Relaxed point defects in Zn5Mg4Al5BeNaLi4Te20 (I-4)

Each is one defect in a periodic cell, named by the atoms that it adds and removes. Nearby atoms may have rearranged, and its site needn't be the most stable one. Unless it was free, the lattice is the bulk crystal's, which may come from another functional.

Te in place of one Na atom (Al10Be2Li8Mg8NaTe41Zn10, charge +2, atomic moments summing to 0.6 μB), loosely relaxed in r2SCAN:
80
Lattice="0 0 12.2809 14.0416 0 0 0 14.0416 0" pbc="T T T"
Zn 14.027 0.001 0.061
Al 12.646 4.169 0.085
Mg 11.253 8.435 0.09
Mg 2.812 5.491 0.174
Al 1.36 9.929 0.161
Te 6.151 2.258 1.44
Te 2.158 0.675 1.467
Te 10.591 3.475 1.545
Te 7.867 11.778 1.473
Te 11.862 13.362 1.475
Te 5.037 6.375 1.587
Te 9.026 7.66 1.585
Te 3.445 10.581 1.576
Te 0.519 5.022 1.687
Te 13.485 8.999 1.69
Zn 11.292 1.394 3.035
Li 1.447 2.804 3.026
Li 12.573 11.227 3.028
Na 7.001 0.003 3.082
Zn 5.659 4.275 3.073
Li 9.819 5.564 3.12
Be 14.038 7.011 3.078
Li 4.187 8.453 3.133
Zn 8.371 9.741 3.079
Zn 2.735 12.669 3.054
Te 13.388 1.986 4.542
Te 12.043 6.48 4.474
Te 1.964 7.543 4.498
Te 0.637 12.059 4.539
Te 3.58 3.559 4.557
Te 10.447 10.467 4.565
Te 9.28 0.884 4.683
Te 7.689 4.856 4.682
Te 6.326 9.164 4.682
Te 4.744 13.154 4.696
Mg 12.5 4.181 5.992
Al 2.888 5.598 6.017
Al 11.084 8.392 6.001
Mg 1.444 9.844 6.012
Zn 6.985 7.001 6.112
Al 14.026 14.038 6.138
Mg 4.253 1.387 6.227
Al 8.421 2.821 6.221
Al 5.587 11.199 6.217
Mg 9.764 12.651 6.22
Te 0.866 4.594 7.519
Te 13.068 9.44 7.506
Te 4.85 6.315 7.624
Te 9.131 7.698 7.6
Te 1.976 0.683 7.711
Te 10.45 3.541 7.735
Te 3.551 10.469 7.729
Te 12.037 13.356 7.718
Te 6.488 1.976 7.811
Te 7.525 12.051 7.799
Te 0.465 7.2 8.828
Zn 9.787 5.657 9.131
Zn 4.359 8.42 9.136
Li 8.451 9.864 9.14
Li 5.645 4.184 9.181
Be 7.01 14.03 9.214
Li 11.192 1.398 9.269
Li 2.829 12.631 9.257
Zn 1.374 2.625 9.368
Zn 12.62 11.409 9.376
Te 8.994 0.501 10.622
Te 5.025 13.51 10.619
Te 3.466 3.438 10.698
Te 7.76 5.047 10.698
Te 6.375 9.015 10.698
Te 10.561 10.583 10.729
Te 13.326 2.127 10.842
Te 11.869 6.172 10.764
Te 0.692 11.906 10.837
Te 2.397 7.913 10.976
Al 4.193 1.403 12.21
Mg 8.419 2.762 12.182
Mg 5.624 11.266 12.193
Al 9.823 12.616 12.229
Al 7.037 7.018 12.277

Te in place of one Na atom (Al10Be2Li8Mg8NaTe41Zn10, charge -2, atomic moments summing to 0.6 μB), relaxed in r2SCAN:
80
Lattice="0 0 12.2809 14.0416 0 0 0 14.0416 0" pbc="T T T"
Mg 11.349 8.278 0.045
Al 1.428 9.758 0.011
Zn 0.051 13.981 0.064
Al 12.692 4.011 0.304
Te 6.215 2.233 1.415
Te 7.923 11.735 1.37
Te 2.231 0.708 1.458
Te 4.969 6.31 1.524
Te 9.006 7.66 1.543
Te 3.447 10.554 1.52
Te 11.93 13.297 1.535
Te 10.59 3.273 1.675
Te 13.554 8.976 1.67
Te 0.645 4.949 1.763
Zn 5.601 4.229 3.047
Li 9.797 5.505 3.042
Li 4.1 8.387 3.049
Zn 2.82 12.693 2.986
Na 7.096 13.994 3.019
Li 1.414 2.73 3.145
Be 0.004 6.971 3.065
Zn 8.373 9.728 3.063
Li 12.611 11.13 3.111
Zn 11.366 1.298 3.22
Te 11.978 6.501 4.319
Te 1.972 7.466 4.523
Te 0.735 12.169 4.465
Te 3.579 3.5 4.6
Te 7.636 4.829 4.632
Te 6.228 9.189 4.551
Te 10.39 10.415 4.583
Te 13.337 2.162 4.739
Te 4.834 13.157 4.681
Te 9.266 0.809 4.764
Mg 1.662 9.883 5.924
Zn 6.781 7.003 6.027
Al 0.005 0.074 6.139
Al 2.77 5.483 6.13
Al 11.106 8.319 6.138
Al 8.448 2.84 6.217
Al 5.66 11.177 6.207
Mg 4.26 1.351 6.255
Mg 9.891 12.599 6.287
Mg 12.625 4.755 6.4
Te 13.297 10.026 7.112
Te 8.795 7.72 7.444
Te 4.792 6.284 7.599
Te 2.021 0.61 7.748
Te 10.413 3.649 7.727
Te 3.671 10.449 7.736
Te 6.514 1.966 7.82
Te 0.949 4.831 7.834
Te 7.596 12.02 7.821
Te 12.053 13.566 7.793
Te 12.3 7.397 8.254
Zn 9.936 5.898 9.083
Zn 1.41 2.689 9.243
Li 5.673 4.212 9.19
Zn 4.114 8.275 9.24
Li 8.432 9.773 9.2
Zn 12.751 11.422 9.236
Be 7.07 14.017 9.211
Li 11.24 1.603 9.325
Li 2.852 12.564 9.263
Te 9.064 0.489 10.626
Te 1.915 7.813 10.613
Te 5.068 13.503 10.615
Te 3.499 3.443 10.693
Te 7.808 5.073 10.664
Te 6.252 8.935 10.684
Te 10.697 10.519 10.671
Te 13.433 2.074 10.913
Te 0.738 11.884 10.86
Te 11.918 5.898 11.076
Al 4.239 1.439 12.182
Mg 8.49 2.805 12.153
Mg 2.693 5.669 12.241
Mg 5.628 11.21 12.163
Al 9.949 12.55 12.185
Al 7.007 6.972 12.268

Te in place of one Li atom (Al10Be2Li7Mg8Na2Te41Zn10, charge +3), relaxed in r2SCAN:
80
Lattice="0 0 12.2809 14.0416 0 0 0 14.0416 0" pbc="T T T"
Al 4.208 1.313 0
Zn 0.01 13.988 0.013
Al 12.595 4.148 0.095
Al 6.992 7.131 0.064
Mg 11.224 8.481 0.141
Al 1.406 9.871 0.096
Mg 2.725 5.757 0.164
Te 6.153 2.316 1.403
Te 2.153 0.664 1.487
Te 7.894 11.802 1.452
Te 11.904 13.346 1.465
Te 10.597 3.411 1.612
Te 5.025 6.364 1.589
Te 8.989 7.684 1.636
Te 3.448 10.583 1.572
Te 0.496 5.021 1.661
Te 13.514 8.997 1.666
Na 7.009 0.044 3.028
Li 1.457 2.828 3.011
Li 12.604 11.206 3.004
Zn 11.338 1.337 3.058
Zn 5.65 4.288 3.101
Li 9.866 5.573 3.11
Be 14.024 7.014 3.057
Li 4.192 8.477 3.122
Zn 8.377 9.8 3.098
Zn 2.737 12.633 3.065
Te 13.42 1.964 4.532
Te 12.049 6.51 4.457
Te 1.994 7.532 4.45
Te 10.462 10.503 4.538
Te 0.65 12.024 4.534
Te 3.598 3.561 4.589
Te 9.276 0.849 4.675
Te 7.709 4.877 4.679
Te 6.325 9.194 4.678
Te 4.788 13.145 4.663
Mg 12.688 4.235 5.964
Al 2.755 5.57 6.014
Al 11.263 8.501 6.006
Mg 1.372 9.785 6.028
Al 8.574 2.866 6.136
Zn 7.168 7.086 6.05
Al 14.021 14 6.116
Mg 4.125 1.318 6.159
Al 5.581 11.209 6.233
Mg 9.843 12.644 6.233
Te 4.825 6.59 7.503
Te 0.837 4.829 7.614
Te 9.213 7.789 7.561
Te 13.188 9.259 7.593
Te 1.975 0.593 7.73
Te 6.577 1.787 7.695
Te 10.547 3.546 7.688
Te 3.544 10.459 7.693
Te 12.06 13.382 7.74
Te 7.541 12.088 7.786
Zn 9.915 5.717 8.928
Zn 1.228 2.692 9.05
Te 5.551 4.202 9.191
Li 8.491 9.899 9.169
Zn 12.688 11.292 9.217
Li 11.265 1.415 9.281
Na 13.835 6.998 9.312
Zn 4.204 8.533 9.339
Li 2.817 12.558 9.288
Be 7.063 13.942 9.344
Te 9.054 0.486 10.62
Te 5.03 13.493 10.625
Te 7.924 5.094 10.734
Te 6.38 9.032 10.674
Te 10.616 10.582 10.698
Te 13.403 2.148 10.847
Te 3.213 3.372 10.824
Te 2.159 7.892 10.807
Te 0.682 11.876 10.817
Te 11.576 6.113 10.944
Mg 5.629 11.248 12.24
Al 9.889 12.572 12.223
Mg 8.493 2.651 12.25

Te in place of one Li atom (Al10Be2Li7Mg8Na2Te41Zn10, charge -1), relaxed in r2SCAN:
80
Lattice="0 0 12.2809 14.0416 0 0 0 14.0416 0" pbc="T T T"
Zn 0.003 0.037 0.009
Al 7.032 7.026 0.046
Mg 5.608 11.212 0.042
Al 9.907 12.617 0.028
Al 12.6 4.22 0.052
Mg 2.797 5.587 0.064
Mg 11.27 8.431 0.095
Al 1.409 9.87 0.088
Te 2.148 0.689 1.478
Te 6.143 2.258 1.48
Te 10.587 3.449 1.525
Te 7.895 11.837 1.51
Te 11.939 13.38 1.527
Te 0.498 5.078 1.639
Te 4.994 6.412 1.59
Te 9.024 7.77 1.602
Te 3.396 10.585 1.634
Te 13.497 9.042 1.681
Li 1.393 2.86 2.969
Li 9.941 5.649 3.001
Zn 11.288 1.414 3.065
Zn 5.643 4.334 3.061
Be 14.02 7.048 3.076
Li 4.156 8.459 3.148
Zn 8.408 9.826 3.128
Li 12.588 11.229 3.083
Zn 2.733 12.686 3.087
Na 7.019 0.036 3.169
Te 3.522 3.623 4.468
Te 7.77 5.028 4.475
Te 12.048 6.53 4.509
Te 1.942 7.584 4.484
Te 13.385 2.049 4.567
Te 6.307 9.246 4.636
Te 10.441 10.547 4.633
Te 0.633 12.094 4.591
Te 9.285 1.03 4.704
Te 4.712 13.214 4.739
Al 2.816 5.618 6.03
Zn 6.989 7.069 6.027
Mg 12.584 4.253 6.108
Al 11.169 8.484 6.085
Mg 1.365 9.838 6.068
Al 0.012 0.066 6.168
Al 8.249 3.067 6.233
Al 5.576 11.217 6.244
Mg 4.314 1.58 6.287
Mg 9.727 12.77 6.27
Te 6.87 0.805 7.495
Te 4.826 6.481 7.53
Te 0.869 4.765 7.586
Te 9.148 7.643 7.568
Te 13.144 9.304 7.611
Te 2.03 0.714 7.734
Te 6.044 3.486 7.718
Te 10.366 3.586 7.734
Te 3.536 10.497 7.73
Te 12.042 13.431 7.743
Te 7.62 11.696 7.911
Na -0.001 7.028 9.197
Zn 4.261 8.448 9.234
Zn 12.677 11.348 9.238
Li 11.158 1.461 9.277
Zn 1.412 2.772 9.285
Zn 9.67 5.621 9.256
Li 8.559 9.593 9.325
Li 2.837 12.646 9.264
Be 7.09 13.634 9.515
Te 9.021 0.473 10.733
Te 3.516 3.469 10.681
Te 7.563 5.071 10.714
Te 13.347 2.18 10.812
Te 11.761 6.183 10.81
Te 2.233 7.898 10.85
Te 6.341 9.026 10.755
Te 10.637 10.625 10.757
Te 0.691 11.914 10.827
Te 4.996 13.431 10.763
Al 4.173 1.473 12.221
Mg 8.358 2.844 12.176

Te in place of one Li atom (Al10Be2Li7Mg8Na2Te41Zn10, charge -3), loosely relaxed in r2SCAN:
80
Lattice="0 0 12.2809 14.0416 0 0 0 14.0416 0" pbc="T T T"
Mg 11.228 8.352 0.047
Al 4.213 1.356 0.084
Al 12.5 4.077 0.062
Al 1.448 9.845 0.116
Mg 2.784 5.577 0.306
Te 7.971 11.805 1.38
Te 2.156 0.494 1.508
Te 6.249 2.145 1.542
Te 11.931 13.302 1.497
Te 10.466 3.379 1.578
Te 0.347 5.065 1.633
Te 9.009 7.64 1.575
Te 13.45 9.029 1.609
Te 5.099 6.356 1.682
Te 3.465 10.547 1.66
Li 1.258 2.742 2.728
Zn 11.25 1.311 3.039
Be 13.907 7.039 3.032
Zn 8.509 9.832 3.006
Zn 5.601 4.176 3.114
Li 12.671 11.196 3.064
Li 9.674 5.497 3.162
Zn 2.799 12.623 3.2
Na 7.017 13.889 3.17
Li 4.201 8.42 3.261
Te 3.321 3.545 4.185
Te 11.921 6.477 4.433
Te 1.835 7.523 4.363
Te 13.352 1.946 4.506
Te 6.463 9.386 4.542
Te 10.546 10.458 4.592
Te 0.674 11.986 4.641
Te 9.292 0.782 4.722
Te 7.594 4.742 4.815
Te 4.732 13.326 4.834
Mg 12.552 4.2 5.984
Al 2.891 5.504 6.031
Zn 7.018 7.077 6.075
Al 11.215 8.402 6.088
Mg 1.512 9.717 6.111
Al 5.533 11.257 6.249
Al 0.01 14.04 6.153
Mg 4.235 1.804 6.314
Al 8.444 2.688 6.332
Mg 9.802 12.585 6.287
Te 4.593 7.566 6.88
Te 0.695 4.882 7.449
Te 9.17 7.641 7.584
Te 13.221 9.164 7.619
Te 1.966 0.727 7.702
Te 10.484 3.53 7.732
Te 4.441 4.248 7.676
Te 7.588 11.839 7.845
Te 12.067 13.345 7.752
Te 6.694 1.644 7.903
Te 3.463 10.833 7.872
Zn 2.268 3.165 8.667
Zn 9.627 5.557 9.22
Zn 4.214 8.608 9.233
Li 8.482 9.699 9.212
Zn 12.737 11.232 9.194
Li 11.357 1.447 9.326
Be 7.194 13.803 9.276
Na 0.026 6.932 9.374
Li 2.801 12.907 9.44
Te 9.128 0.477 10.623
Te 7.469 4.972 10.58
Te 6.361 8.988 10.734
Te 10.641 10.55 10.676
Te 5.125 13.481 10.731
Te 11.677 6.072 10.816
Te 0.682 11.865 10.847
Te 13.461 2.191 10.853
Te 2.312 7.849 10.936
Te 3.429 3.399 11.072
Mg 8.33 2.78 12.092
Al 9.959 12.594 12.182
Zn 14.012 0.047 12.266
Al 7.014 6.931 12.256
Mg 5.624 11.201 12.257

Te in place of one Li atom (Al10Be2Li7Mg8Na2Te41Zn10, charge -2, atomic moments summing to 0.6 μB), loosely relaxed in r2SCAN:
80
Lattice="0 0 12.2809 14.0416 0 0 0 14.0416 0" pbc="T T T"
Al 4.194 1.369 0.037
Mg 5.621 11.247 0.023
Al 12.502 4.088 0.062
Mg 11.226 8.368 0.092
Al 1.416 9.862 0.124
Mg 2.768 5.597 0.239
Te 7.957 11.796 1.444
Te 2.14 0.508 1.461
Te 6.222 2.173 1.506
Te 11.911 13.326 1.495
Te 10.463 3.404 1.579
Te 0.37 5.077 1.618
Te 9.003 7.627 1.615
Te 5.07 6.353 1.654
Te 13.458 9.034 1.66
Te 3.44 10.554 1.651
Li 1.192 2.72 2.679
Zn 11.237 1.339 3.041
Zn 5.586 4.194 3.097
Be 13.96 7.028 3.053
Zn 8.45 9.785 3.053
Li 12.63 11.219 3.08
Na 7.061 13.97 3.137
Li 9.714 5.503 3.197
Li 4.198 8.42 3.186
Zn 2.757 12.628 3.152
Te 3.299 3.434 4.117
Te 1.92 7.486 4.397
Te 13.347 1.957 4.516
Te 11.978 6.471 4.469
Te 6.389 9.309 4.606
Te 10.498 10.455 4.605
Te 0.671 12.002 4.64
Te 4.764 13.253 4.74
Te 9.291 0.823 4.752
Te 7.57 4.791 4.808
Al 2.794 5.363 5.904
Mg 12.544 4.178 6.028
Zn 7.059 7.121 6.123
Al 11.225 8.412 6.091
Mg 1.471 9.711 6.093
Al 0.025 0.019 6.159
Mg 4.245 1.651 6.169
Al 5.571 11.265 6.243
Al 8.41 2.739 6.33
Mg 9.826 12.613 6.293
Te 4.659 7.296 7.194
Te 4.581 4.267 7.521
Te 0.733 4.841 7.478
Te 9.2 7.661 7.613
Te 13.218 9.18 7.623
Te 2.033 0.724 7.685
Te 10.45 3.537 7.759
Te 3.502 10.727 7.805
Te 7.595 11.878 7.845
Te 12.088 13.368 7.766
Te 6.611 1.653 7.863
Zn 2.358 3.16 8.648
Zn 9.641 5.576 9.249
Li 8.498 9.735 9.217
Zn 12.725 11.244 9.208
Be 7.137 13.825 9.292
Li 11.334 1.451 9.355
Na 0.008 6.937 9.36
Zn 4.271 8.667 9.366
Li 2.808 12.817 9.374
Te 9.083 0.482 10.636
Te 7.465 5.002 10.576
Te 10.639 10.56 10.705
Te 5.088 13.47 10.713
Te 13.473 2.218 10.837
Te 11.683 6.097 10.84
Te 6.413 9.045 10.805
Te 0.677 11.874 10.838
Te 2.285 7.889 10.92
Te 3.505 3.442 10.991
Mg 8.328 2.81 12.092
Zn 13.985 0.055 12.237
Al 9.923 12.597 12.206
Al 7.021 6.938 12.277

Te in place of one Mg atom (Al10Be2Li8Mg7Na2Te41Zn10, charge +2), loosely relaxed in r2SCAN:
80
Lattice="0 0 12.2809 14.0416 0 0 0 14.0416 0" pbc="T T T"
Al 1.362 9.842 0.029
Al 12.609 4.187 0.088
Mg 2.773 5.606 0.116
Al 7.061 6.915 0.094
Mg 11.287 8.406 0.094
Te 6.164 2.287 1.427
Te 2.135 0.693 1.461
Te 8.017 11.772 1.524
Te 11.856 13.37 1.471
Te 10.579 3.446 1.572
Te 5.027 6.35 1.614
Te 9.041 7.663 1.617
Te 0.516 5.03 1.671
Te 13.533 9.014 1.684
Te 3.307 10.566 1.727
Li 1.442 2.84 3.032
Li 12.593 11.221 3.001
Na 6.995 0.059 3.081
Zn 11.289 1.399 3.068
Zn 5.663 4.27 3.127
Li 9.869 5.553 3.146
Be 0.009 7.008 3.078
Zn 2.711 12.79 3.142
Li 4.216 8.39 3.181
Zn 8.39 9.623 3.217
Te 13.391 1.986 4.538
Te 12.058 6.507 4.472
Te 1.985 7.539 4.487
Te 3.582 3.566 4.566
Te 10.46 10.497 4.561
Te 0.632 12.046 4.552
Te 9.273 0.866 4.695
Te 7.713 4.865 4.684
Te 6.31 9.157 4.723
Te 4.778 13.182 4.707
Mg 12.647 4.236 6.035
Al 11.208 8.448 6.047
Mg 1.384 9.796 6.043
Al 14.037 0.011 6.142
Al 2.823 5.578 6.061
Mg 4.225 1.415 6.239
Al 8.469 2.842 6.219
Zn 7.024 6.984 6.161
Al 5.584 11.211 6.233
Mg 9.818 12.666 6.241
Te 0.858 4.771 7.584
Te 4.862 6.316 7.605
Te 9.179 7.701 7.59
Te 13.168 9.267 7.576
Te 1.989 0.658 7.734
Te 10.482 3.587 7.713
Te 3.557 10.471 7.715
Te 12.055 13.394 7.738
Te 6.497 2.01 7.792
Te 7.543 12.056 7.799
Be 7.077 0.029 9.136
Zn 4.202 8.366 9.122
Li 8.557 9.887 9.091
Li 11.228 1.461 9.246
Zn 1.334 2.745 9.211
Li 5.568 4.188 9.17
Zn 9.805 5.667 9.181
Na 0.022 7.027 9.221
Zn 12.689 11.298 9.184
Li 2.764 12.578 9.231
Te 4.98 13.704 10.488
Te 9.001 0.541 10.594
Te 6.457 8.836 10.587
Te 3.414 3.473 10.682
Te 7.681 5.056 10.651
Te 10.63 10.572 10.694
Te 13.347 2.161 10.823
Te 11.802 6.157 10.838
Te 0.668 11.893 10.821
Te 2.29 7.889 10.857
Al 9.947 12.65 12.095
Mg 8.433 2.817 12.173
Te 5.654 11.224 12.179
Zn 14.015 0.014 12.267
Al 4.145 1.534 12.257

Te in place of one Be atom (Al10BeLi8Mg8Na2Te41Zn10, charge +2), loosely relaxed in r2SCAN:
80
Lattice="0 0 12.2809 14.0416 0 0 0 14.0416 0" pbc="T T T"
Zn 0.001 -0.001 0.006
Al 7.017 7.018 0.017
Te 2.157 0.676 1.444
Te 0.639 4.697 1.379
Te 13.391 9.337 1.378
Te 11.886 13.359 1.44
Te 6.139 2.254 1.457
Te 7.894 11.787 1.455
Te 10.579 3.406 1.557
Te 5.033 6.361 1.613
Te 9 7.68 1.612
Te 3.453 10.629 1.555
Zn 11.289 1.34 3.045
Li 9.735 5.514 3.018
Li 4.309 8.527 3.021
Zn 2.752 12.694 3.047
Na 7.021 0 3.069
Li 1.511 2.707 3.12
Zn 5.674 4.269 3.094
Te 0.01 7.017 3.071
Zn 8.362 9.773 3.092
Li 12.539 11.33 3.12
Te 13.381 1.981 4.525
Te 0.659 12.061 4.532
Te 3.61 3.563 4.587
Te 10.428 10.482 4.579
Te 9.274 0.88 4.683
Te 7.7 4.865 4.693
Te 6.339 9.179 4.697
Te 4.767 13.165 4.683
Te 11.728 6.38 4.758
Te 2.325 7.67 4.769
Al 14.038 0.001 6.128
Zn 7.019 7.02 6.129
Mg 4.258 1.368 6.24
Al 8.443 2.823 6.222
Mg 12.656 4.069 6.184
Al 2.942 5.483 6.2
Al 11.099 8.564 6.193
Mg 1.381 9.975 6.191
Al 5.597 11.222 6.222
Mg 9.779 12.674 6.235
Te 0.882 4.76 7.616
Te 13.15 9.283 7.618
Te 1.991 0.641 7.701
Te 4.935 6.327 7.676
Te 9.108 7.71 7.67
Te 12.042 13.398 7.7
Te 6.505 1.974 7.799
Te 10.429 3.562 7.766
Te 3.612 10.481 7.768
Te 7.537 12.064 7.801
Be 7.023 -0.001 9.211
Li 11.17 1.398 9.245
Zn 1.377 2.698 9.206
Li 5.629 4.147 9.174
Zn 9.718 5.64 9.217
Na 0 7.022 9.211
Zn 4.322 8.399 9.219
Li 8.423 9.891 9.172
Zn 12.658 11.344 9.207
Li 2.876 12.644 9.25
Te 8.998 0.516 10.621
Te 5.047 13.524 10.623
Te 13.347 2.086 10.748
Te 3.461 3.41 10.653
Te 7.665 5.024 10.726
Te 6.381 9.012 10.72
Te 10.583 10.628 10.66
Te 0.691 11.955 10.744
Te 11.781 6.13 10.803
Te 2.26 7.906 10.809
Al 4.198 1.422 12.198
Mg 8.388 2.757 12.186
Al 12.497 4.074 12.225
Mg 2.948 5.633 12.236
Mg 11.089 8.397 12.235
Al 1.531 9.963 12.225
Mg 5.649 11.277 12.182
Al 9.84 12.616 12.198

Te in place of one Be atom (Al10BeLi8Mg8Na2Te41Zn10, charge +1, atomic moments summing to 0.6 μB), loosely relaxed in r2SCAN:
80
Lattice="0 0 12.2809 14.0416 0 0 0 14.0416 0" pbc="T T T"
Al 7.035 7.037 0.022
Mg 11.217 8.427 0.017
Te 0.682 4.657 1.234
Te 2.152 0.66 1.436
Te 11.893 13.359 1.446
Te 6.129 2.259 1.459
Te 10.615 3.424 1.536
Te 13.479 9.161 1.498
Te 3.436 10.62 1.54
Te 7.894 11.791 1.46
Te 5.031 6.369 1.591
Te 9.03 7.699 1.594
Zn 11.316 1.36 3.03
Li 1.486 2.753 3.036
Li 9.734 5.524 3.012
Li 4.294 8.53 3.015
Li 12.572 11.236 3.035
Zn 2.74 12.672 3.031
Na 7.02 0.005 3.068
Zn 5.652 4.281 3.092
Zn 8.379 9.769 3.094
Te 0.135 6.511 3.45
Te 13.38 2.034 4.528
Te 0.638 12.074 4.519
Te 3.575 3.617 4.575
Te 10.438 10.499 4.576
Te 9.279 0.909 4.659
Te 7.683 4.879 4.689
Te 6.344 9.182 4.689
Te 4.755 13.17 4.666
Te 11.625 6.39 4.817
Te 2.359 7.729 4.811
Al 14.029 0.026 6.1
Mg 4.236 1.398 6.192
Al 8.435 2.837 6.213
Mg 12.615 4.125 6.201
Al 2.968 5.556 6.216
Zn 7.017 7.032 6.152
Al 11.07 8.578 6.207
Mg 1.363 9.998 6.197
Al 5.596 11.23 6.208
Mg 9.777 12.694 6.199
Te 0.892 4.775 7.601
Te 13.135 9.289 7.624
Te 1.991 0.647 7.675
Te 4.973 6.31 7.728
Te 9.076 7.75 7.706
Te 12.035 13.398 7.672
Te 6.487 1.964 7.77
Te 10.398 3.548 7.792
Te 3.62 10.497 7.763
Te 7.544 12.077 7.781
Be 7.015 0.002 9.203
Li 11.137 1.369 9.229
Zn 1.367 2.704 9.186
Li 5.656 4.119 9.19
Zn 9.708 5.657 9.213
Na 14.037 7.019 9.212
Zn 4.327 8.413 9.219
Li 8.417 9.926 9.204
Zn 12.654 11.356 9.216
Li 2.87 12.655 9.245
Te 8.979 0.52 10.634
Te 3.469 3.393 10.625
Te 5.045 13.524 10.622
Te 13.318 2.059 10.688
Te 7.669 5.026 10.745
Te 6.378 9.034 10.734
Te 10.592 10.627 10.682
Te 0.697 11.947 10.743
Te 11.762 6.146 10.789
Te 2.26 7.937 10.781
Al 4.186 1.423 12.196
Mg 8.398 2.767 12.212
Al 12.53 4.08 12.172
Mg 2.949 5.656 12.178
Mg 5.631 11.285 12.203
Al 9.845 12.62 12.207
Zn 14.037 -0.001 12.257
Al 1.447 9.931 12.272

Na in place of one Te atom (Al10Be2Li8Mg8Na3Te39Zn10, charge +1), relaxed in r2SCAN:
80
Lattice="0 0 12.2809 14.0416 0 0 0 14.0416 0" pbc="T T T"
Zn 14.015 0.057 0.048
Al 12.601 4.205 0.074
Mg 11.237 8.287 0.142
Al 1.371 9.749 0.13
Te 2.157 0.732 1.454
Te 6.144 2.186 1.476
Te 4.966 6.255 1.515
Te 7.879 11.752 1.531
Te 11.868 13.343 1.473
Te 10.582 3.447 1.577
Te 8.948 7.624 1.604
Te 0.514 5.029 1.665
Te 13.463 8.986 1.714
Te 3.425 10.482 1.665
Zn 2.746 12.719 2.92
Zn 11.269 1.366 3.048
Li 12.47 11.174 3.04
Li 1.419 2.853 3.055
Zn 5.609 4.221 3.097
Be 13.99 6.987 3.112
Li 4.211 8.207 3.128
Li 9.818 5.552 3.17
Zn 8.426 9.705 3.151
Na 6.969 13.999 3.171
Te 12.025 6.454 4.489
Te 0.633 12.09 4.462
Te 13.36 1.986 4.564
Te 3.529 3.578 4.612
Te 1.905 7.59 4.58
Te 9.288 0.824 4.723
Te 7.654 4.812 4.693
Te 6.299 9.149 4.734
Te 10.48 10.318 4.689
Te 4.68 13.071 4.763
Mg 2.748 10.267 4.999
Al 0.066 0.045 6.129
Mg 12.635 4.247 6.067
Al 2.794 5.608 6.127
Al 8.45 2.803 6.242
Zn 7.018 6.953 6.205
Mg 9.785 12.543 6.181
Mg 4.21 1.405 6.253
Al 5.663 11.162 6.339
Al 11.479 8.373 6.39
Na 13.624 10.463 6.786
Te 4.834 6.306 7.642
Te 9.166 7.619 7.614
Te 10.47 3.534 7.736
Te 0.792 4.905 7.681
Te 3.528 10.432 7.694
Te 12.112 13.21 7.695
Te 1.968 0.707 7.773
Te 6.49 1.925 7.809
Te 7.595 12.021 7.87
Na 13.645 7.531 8.682
Li 11.213 1.366 9.23
Zn 1.308 2.832 9.24
Li 5.6 4.155 9.157
Zn 9.765 5.627 9.225
Zn 4.164 8.317 9.222
Li 8.412 9.718 9.156
Li 2.854 12.621 9.217
Be 7.019 14.009 9.25
Zn 12.571 11.649 9.733
Te 9.01 0.487 10.642
Te 3.437 3.436 10.677
Te 7.681 4.982 10.706
Te 1.997 7.864 10.696
Te 6.26 8.972 10.708
Te 5.029 13.462 10.657
Te 13.329 2.149 10.822
Te 11.878 6.162 10.755
Te 10.541 10.516 10.781
Te 0.783 11.899 10.921
Al 4.202 1.431 12.178
Mg 8.411 2.758 12.222
Mg 2.686 5.625 12.275
Al 6.98 6.968 12.268
Mg 5.643 11.209 12.255
Al 9.807 12.595 12.259

Na in place of one Te atom (Al10Be2Li8Mg8Na3Te39Zn10, charge +3), relaxed in r2SCAN:
80
Lattice="0 0 12.2809 14.0416 0 0 0 14.0416 0" pbc="T T T"
Al 4.186 1.422 0.051
Mg 11.283 8.411 0.106
Al 1.388 9.854 0.115
Zn 13.99 14.002 0.085
Al 12.541 4.25 0.152
Mg 2.773 5.755 0.235
Te 7.924 11.637 1.332
Te 2.111 0.69 1.495
Te 11.796 13.342 1.472
Te 10.491 3.516 1.604
Te 5.078 6.461 1.629
Te 9.05 7.631 1.607
Te 3.461 10.61 1.577
Te 6.199 2.102 1.652
Te 0.485 5.022 1.721
Te 13.517 8.988 1.718
Zn 11.043 1.355 2.934
Li 1.389 2.814 3.011
Zn 5.718 4.362 2.968
Li 12.538 11.169 2.999
Zn 2.819 12.716 3.014
Be 14.019 6.997 3.124
Zn 8.422 9.708 3.095
Na 6.805 13.524 3.082
Li 9.818 5.596 3.222
Li 4.166 8.501 3.211
Te 3.631 3.585 4.438
Te 13.216 1.902 4.461
Te 12.054 6.477 4.547
Te 1.967 7.475 4.544
Te 0.697 11.949 4.522
Te 10.445 10.486 4.615
Te 9.019 0.911 4.689
Te 6.324 9.268 4.7
Te 7.66 4.865 4.766
Mg 5.909 1.902 4.958
Te 4.513 13.385 4.985
Al 13.324 13.697 5.661
Mg 12.604 4.185 6.052
Al 2.94 5.544 6.056
Al 11.173 8.439 6.108
Mg 1.335 9.701 6.123
Zn 6.971 7.096 6.184
Mg 9.636 12.637 6.233
Al 5.544 11.261 6.269
Al 8.536 2.919 6.375
Na 2.688 1.489 6.487
Te 1.057 4.182 7.446
Te 4.843 6.358 7.643
Te 9.145 7.686 7.625
Te 13.164 9.137 7.666
Te 3.511 10.448 7.717
Te 6.476 2.034 7.761
Te 10.554 3.614 7.814
Te 11.962 13.304 7.759
Te 7.47 12.063 7.866
Na 0.147 6.673 8.947
Li 5.626 4.238 9.134
Be 7.011 0.048 9.189
Li 8.436 9.832 9.151
Zn 12.657 11.153 9.25
Li 11.219 1.444 9.271
Zn 9.781 5.708 9.288
Zn 4.207 8.387 9.251
Li 2.938 12.284 9.587
Zn 1.305 3.229 9.864
Te 8.995 0.545 10.601
Te 5.022 13.61 10.639
Te 7.682 5.015 10.73
Te 6.337 8.99 10.657
Te 10.575 10.546 10.69
Te 11.895 6.188 10.802
Te 2.145 7.879 10.827
Te 13.302 2.154 10.944
Te 3.598 3.563 10.9
Te 0.601 11.896 10.855
Mg 5.616 11.239 12.133
Al 9.839 12.593 12.13
Mg 8.387 2.761 12.222
Al 7.056 7.048 12.278
